Relaxed structures from a DFT study of Sb substituting for Si at the coincidence interface of tetragonal MoSi2(110) with Si-terminated 3C-SiC(111)

They can include metastable forms and reference structures, such as a clean host or a free molecule. Learned potentials proposed many of the starting structures, and made any amorphous part.

A periodic cell (C36Mo24SbSi83), relaxed in r2SCAN with the first 30 atoms held:
144
Lattice="9.0347 0 0 4.4959 7.8367 0 -0.4958 0.0552 24.0466" pbc="T T T"
Si 1.462 2.623 20.817
Si 4.448 2.596 20.824
Si 2.939 5.212 20.77
Si 4.48 7.847 20.835
Si 7.48 7.832 20.814
Si 10.461 7.825 20.773
Si 7.458 2.603 20.939
Si 5.952 5.205 20.933
Si 8.965 5.215 20.911
C 11.989 6.964 21.324
C 2.941 1.724 21.387
C 5.919 1.68 21.503
C 4.384 4.33 21.497
C 7.455 4.339 21.492
C 10.521 4.354 21.494
C 8.992 6.992 21.493
C 9.02 1.738 21.565
C 5.98 6.989 21.563
Si 11.907 6.914 23.203
Si 2.877 1.684 23.277
Si 9.576 2.962 23.502
Mo 2.838 4.301 23.549
Si 7.32 6.858 23.499
Mo 5.127 0.347 23.55
Mo 0.604 0.367 23.583
Si 7.329 1.659 23.645
Si 5.136 2.99 23.623
Si 5.071 5.556 23.643
Mo 7.377 4.29 23.733
Si 9.638 5.598 23.667
Si 2.204 0.956 1.696
Si 2.232 3.577 1.727
Si 4.477 7.505 1.695
Si 8.986 7.514 1.726
Si 6.723 0.935 1.764
Mo 4.469 2.269 1.772
Mo 8.995 2.273 1.806
Si 6.738 3.583 1.819
Si 4.433 4.887 1.763
Si 8.986 4.885 1.818
Mo 6.725 6.191 1.806
Mo 11.247 6.194 1.802
Mo 1.083 0.312 4.021
Mo 5.608 0.32 4.03
Si 3.358 1.631 3.987
Si 7.877 1.629 4.021
Si 5.59 2.924 4.005
Si 10.108 2.926 4.02
Mo 3.34 4.233 4.033
Si 5.604 5.549 4.018
Si 10.134 5.555 4.019
Si 7.841 6.841 4.016
Si 12.358 6.843 4.026
Mo 7.861 4.238 4.06
Si 2.161 0.945 6.175
Mo 4.497 2.291 6.237
Si 6.736 0.971 6.28
Mo 8.995 2.279 6.301
Si 2.213 3.609 6.282
Si 6.747 3.596 6.293
Si 4.455 4.892 6.284
Si 8.978 4.886 6.305
Mo 6.721 6.202 6.3
Mo 11.236 6.201 6.28
Si 4.457 7.504 6.3
Si 8.997 7.499 6.27
Mo 5.649 0.311 8.519
Sb 3.298 1.608 8.511
Mo 3.329 4.284 8.524
Mo 1.024 0.294 8.578
Si 7.88 1.624 8.585
Si 5.661 2.976 8.557
Si 10.014 2.977 8.638
Mo 7.859 4.238 8.581
Si 5.589 5.57 8.578
Si 10.137 5.562 8.611
Si 7.856 6.743 8.572
Si 12.357 6.849 8.598
Mo 4.503 2.331 10.67
Si 6.698 0.98 10.783
Si 4.469 4.905 10.778
Mo 6.714 6.207 10.795
Mo 11.247 6.204 10.768
Si 9 7.537 10.775
Si 2.207 0.935 10.937
Mo 9.013 2.271 10.912
Si 2.26 3.609 10.873
Si 6.71 3.606 10.886
Si 4.46 7.464 10.939
Si 8.99 4.934 10.999
Si 4.468 2.575 13.152
Si 2.913 5.231 13.209
Si 6.018 5.25 13.233
Si 7.404 7.752 13.241
Si 10.493 7.775 13.212
Si 1.405 2.599 13.264
Si 7.517 2.623 13.284
Si 8.974 5.165 13.316
Si 4.456 7.834 13.35
C 2.943 1.702 13.833
C 5.993 1.708 13.848
C 4.466 4.346 13.816
C 10.489 4.325 13.943
C 8.961 6.938 13.865
C 11.985 6.954 13.94
C 8.98 1.728 13.992
C 7.467 4.338 13.973
C 5.934 6.953 13.993
Si 2.951 1.718 15.743
Si 4.464 4.344 15.744
Si 5.984 1.723 15.764
Si 7.466 4.336 15.83
Si 10.481 4.329 15.807
Si 8.961 6.947 15.778
Si 5.951 6.953 15.848
Si 11.983 6.954 15.822
Si 8.982 1.735 15.859
C 1.466 0.864 16.449
C 4.463 0.858 16.385
C 2.964 3.456 16.393
C 5.958 3.463 16.432
C 4.45 6.07 16.445
C 10.465 6.077 16.419
C 7.475 0.859 16.454
C 8.972 3.476 16.478
C 7.466 6.077 16.459
Si 1.464 0.866 18.318
Si 4.463 0.859 18.28
Si 7.478 0.861 18.33
Si 2.957 3.465 18.284
Si 5.963 3.469 18.339
Si 4.452 6.079 18.323
Si 7.461 6.069 18.349
Si 10.462 6.078 18.301
Si 8.961 3.476 18.36
C 1.444 2.608 18.945
C 4.457 2.594 18.938
C 2.939 5.204 18.902
C 7.461 7.816 18.941
C 10.459 7.822 18.905
C 7.464 2.584 19.011
C 5.942 5.214 19.003
C 8.975 5.217 19
C 4.463 7.832 18.95

A slab (C36Mo24SbSi83, net moment 5.6 μB), relaxed in r2SCAN with the first 30 atoms held:
144
Lattice="9.0347 0 0 4.4959 7.8367 0 0 0 34.61" pbc="T T F"
Si 11.976 5.209 14.015
Si 10.463 7.821 14.015
Si 9.02 0.008 14.079
Si 4.449 2.593 14.068
Si 10.499 2.619 14.06
Si 7.482 7.828 14.06
Si 7.46 2.6 14.18
Si 5.953 5.201 14.18
Si 8.967 5.21 14.155
C 2.943 1.721 14.632
C 11.991 6.961 14.568
C 5.921 1.676 14.744
C 4.386 4.327 14.744
C 7.457 4.336 14.736
C 10.523 4.35 14.737
C 8.995 6.988 14.737
C 9.022 1.736 14.808
C 5.981 6.987 14.808
Si 11.908 6.913 16.448
Si 2.877 1.683 16.521
Si 9.576 2.962 16.745
Si 7.32 6.857 16.745
Mo 5.128 0.347 16.794
Mo 0.604 0.366 16.828
Mo 2.838 4.3 16.794
Si 7.329 1.659 16.888
Si 5.136 2.991 16.867
Si 5.072 5.556 16.888
Si 9.637 5.598 16.912
Mo 7.377 4.289 16.978
Sb 10.479 4.346 4.372
Si 4.469 2.6 6.483
Si 7.471 2.599 6.487
Si 10.483 2.713 6.502
Si 5.962 5.213 6.498
Si 9.069 5.152 6.511
Si 11.885 5.152 6.516
Si 7.456 7.819 6.487
Si 10.47 7.827 6.492
Si 13.486 7.822 6.499
C 2.943 1.742 7.069
C 5.97 1.729 7.12
C 8.995 1.744 7.087
C 4.437 4.345 7.093
C 7.487 4.344 7.094
C 8.969 6.93 7.085
C 11.972 6.931 7.09
C 5.957 6.951 7.122
C 10.475 4.334 7.378
Si 2.954 1.736 8.992
Si 5.971 1.731 9.021
Si 8.984 1.74 9.013
Si 4.451 4.339 9.019
Si 7.475 4.338 9.021
Si 8.965 6.942 9.01
Si 11.972 6.945 9.014
Si 5.958 6.951 9.024
Si 10.473 4.335 9.161
C 1.458 0.862 9.638
C 4.457 0.856 9.623
C 7.483 0.857 9.639
C 4.452 6.082 9.65
C 2.969 3.452 9.686
C 5.966 3.474 9.659
C 8.949 3.458 9.717
C 7.461 6.074 9.664
C 10.467 6.099 9.688
Si 1.46 0.864 11.534
Si 4.462 0.857 11.524
Si 7.483 0.86 11.547
Si 2.963 3.461 11.554
Si 5.969 3.473 11.579
Si 8.949 3.466 11.6
Si 4.454 6.085 11.55
Si 7.459 6.067 11.575
Si 10.465 6.091 11.557
C 11.978 5.209 12.144
C 10.464 7.832 12.144
C 4.465 2.593 12.182
C 7.46 2.577 12.247
C 10.475 2.602 12.18
C 5.941 5.216 12.235
C 8.973 5.215 12.231
C 7.457 7.814 12.17
C 13.498 7.834 12.177
Si 1.711 1.007 19
Si 10.774 3.626 19.029
Si 8.492 7.566 19.029
Si 13.021 7.558 19.005
Si 6.228 0.986 19.065
Mo 3.975 2.319 19.072
Mo 8.501 2.323 19.102
Si 6.24 3.631 19.121
Si 3.94 4.936 19.065
Si 8.493 4.935 19.118
Mo 6.231 6.242 19.102
Mo 10.753 6.245 19.1
Mo 0.6 0.364 21.335
Mo 5.116 0.364 21.337
Si 2.86 1.673 21.313
Si 7.384 1.675 21.326
Si 5.09 2.965 21.325
Si 9.62 2.97 21.329
Mo 2.847 4.281 21.337
Si 5.113 5.596 21.326
Si 9.64 5.6 21.321
Si 7.349 6.892 21.329
Si 11.869 6.891 21.333
Mo 7.365 4.282 21.355
Si 1.718 1.012 23.588
Si 6.24 1.013 23.587
Mo 3.976 2.32 23.578
Mo 8.505 2.317 23.588
Si 6.248 3.635 23.614
Si 10.756 3.631 23.601
Si 3.97 4.933 23.587
Si 8.489 4.933 23.593
Mo 6.227 6.249 23.588
Mo 10.744 6.24 23.601
Si 8.487 7.548 23.601
Si 13.011 7.553 23.596
Mo 0.598 0.363 25.838
Mo 5.117 0.372 25.825
Si 5.103 2.973 25.845
Mo 2.855 4.279 25.825
Mo 7.341 4.268 25.794
Si 2.858 1.672 25.851
Si 7.392 1.68 25.881
Si 9.599 3 25.908
Si 5.121 5.601 25.881
Si 9.616 5.586 25.918
Si 7.364 6.858 25.908
Si 11.85 6.88 25.883
Mo 4.002 2.335 27.982
Si 6.256 3.64 28.044
Mo 10.735 6.234 28.045
Si 1.754 1.033 28.083
Si 6.211 1.022 28.084
Mo 8.523 2.309 28.056
Si 10.812 3.613 28.121
Si 3.962 4.904 28.084
Mo 6.229 6.269 28.055
Si 8.499 7.606 28.121
Si 13.011 7.553 28.07

A slab (C36Mo24SbSi83, net moment 8.6 μB), relaxed in r2SCAN with the first 30 atoms held:
144
Lattice="9.0347 0 0 4.4959 7.8367 0 0 0 34.61" pbc="T T F"
Si 11.976 5.209 14.015
Si 10.463 7.821 14.015
Si 9.02 0.008 14.079
Si 4.449 2.593 14.068
Si 10.499 2.619 14.06
Si 7.482 7.828 14.06
Si 7.46 2.6 14.18
Si 5.953 5.201 14.18
Si 8.967 5.21 14.155
C 2.943 1.721 14.632
C 11.991 6.961 14.568
C 5.921 1.676 14.744
C 4.386 4.327 14.744
C 7.457 4.336 14.736
C 10.523 4.35 14.737
C 8.995 6.988 14.737
C 9.022 1.736 14.808
C 5.981 6.987 14.808
Si 11.908 6.913 16.448
Si 2.877 1.683 16.521
Si 9.576 2.962 16.745
Si 7.32 6.857 16.745
Mo 5.128 0.347 16.794
Mo 0.604 0.366 16.828
Mo 2.838 4.3 16.794
Si 7.329 1.659 16.888
Si 5.136 2.991 16.867
Si 5.072 5.556 16.888
Si 9.637 5.598 16.912
Mo 7.377 4.289 16.978
Si 4.47 2.605 6.506
Si 7.476 2.604 6.509
Si 10.484 2.603 6.497
Si 5.965 5.213 6.509
Si 8.971 5.212 6.506
Si 11.987 5.212 6.515
Si 7.461 7.823 6.498
Si 10.472 7.828 6.515
Si 13.486 7.827 6.512
C 2.96 1.73 7.111
C 5.973 1.733 7.138
C 8.983 1.733 7.132
C 4.461 4.343 7.138
C 7.469 4.342 7.14
C 10.479 4.34 7.129
C 5.959 6.954 7.133
C 8.965 6.954 7.129
C 11.98 6.955 7.133
Si 2.959 1.73 9.01
Si 5.973 1.734 9.038
Si 8.983 1.734 9.032
Si 4.462 4.343 9.038
Si 7.467 4.341 9.04
Si 10.475 4.339 9.028
Si 5.959 6.953 9.032
Si 8.961 6.951 9.028
Si 11.979 6.955 9.033
C 4.46 0.86 9.647
C 2.951 3.466 9.647
C 10.469 6.08 9.649
C 1.459 0.862 9.651
C 7.482 0.861 9.663
C 5.968 3.473 9.685
C 8.97 3.472 9.678
C 4.455 6.086 9.663
C 7.461 6.077 9.678
Si 1.461 0.863 11.542
Si 4.463 0.858 11.535
Si 2.951 3.469 11.535
Si 10.466 6.078 11.539
Si 7.483 0.861 11.558
Si 5.969 3.474 11.591
Si 8.961 3.474 11.582
Si 4.456 6.087 11.558
Si 7.458 6.069 11.582
C 11.978 5.209 12.14
C 10.464 7.822 12.14
C 4.457 2.598 12.178
C 7.468 2.582 12.243
C 10.475 2.604 12.176
C 5.942 5.218 12.243
C 8.975 5.215 12.227
C 7.457 7.815 12.176
C 13.499 7.835 12.183
Si 1.71 1.007 19.001
Si 10.773 3.626 19.029
Si 8.492 7.566 19.029
Si 13.021 7.558 19.005
Si 6.227 0.986 19.065
Mo 3.975 2.319 19.072
Mo 8.5 2.323 19.102
Si 6.24 3.631 19.121
Si 3.939 4.936 19.065
Si 8.492 4.935 19.118
Mo 6.23 6.242 19.102
Mo 10.752 6.244 19.1
Mo 0.599 0.364 21.336
Mo 5.113 0.365 21.338
Si 2.859 1.673 21.314
Si 7.383 1.675 21.326
Si 5.088 2.964 21.327
Si 9.619 2.97 21.329
Mo 2.846 4.28 21.338
Si 5.112 5.596 21.326
Si 9.638 5.6 21.321
Si 7.348 6.892 21.329
Si 11.868 6.891 21.333
Mo 7.363 4.282 21.356
Si 1.719 1.013 23.589
Si 6.237 1.011 23.588
Mo 3.976 2.321 23.587
Mo 8.504 2.318 23.589
Si 6.245 3.635 23.616
Si 10.756 3.631 23.599
Si 3.965 4.933 23.588
Si 8.486 4.933 23.591
Mo 6.227 6.249 23.589
Mo 10.742 6.239 23.599
Si 8.486 7.55 23.599
Si 13.011 7.553 23.597
Mo 0.601 0.366 25.832
Mo 5.113 0.369 25.833
Mo 2.849 4.278 25.833
Mo 7.335 4.266 25.797
Si 2.865 1.677 25.87
Si 7.392 1.676 25.877
Si 5.093 2.968 25.853
Si 9.591 2.991 25.904
Si 5.116 5.605 25.877
Si 9.617 5.588 25.904
Si 7.351 6.858 25.904
Si 11.851 6.882 25.871
Mo 4.01 2.341 28.028
Si 6.295 3.664 28.044
Mo 10.736 6.236 28.047
Si 1.727 1.019 28.092
Si 6.228 0.998 28.082
Mo 8.514 2.287 28.058
Si 10.808 3.636 28.107
Si 3.949 4.933 28.082
Mo 6.204 6.274 28.058
Si 8.516 7.593 28.107
Si 13.004 7.55 28.07
Sb 8.426 4.899 29.446
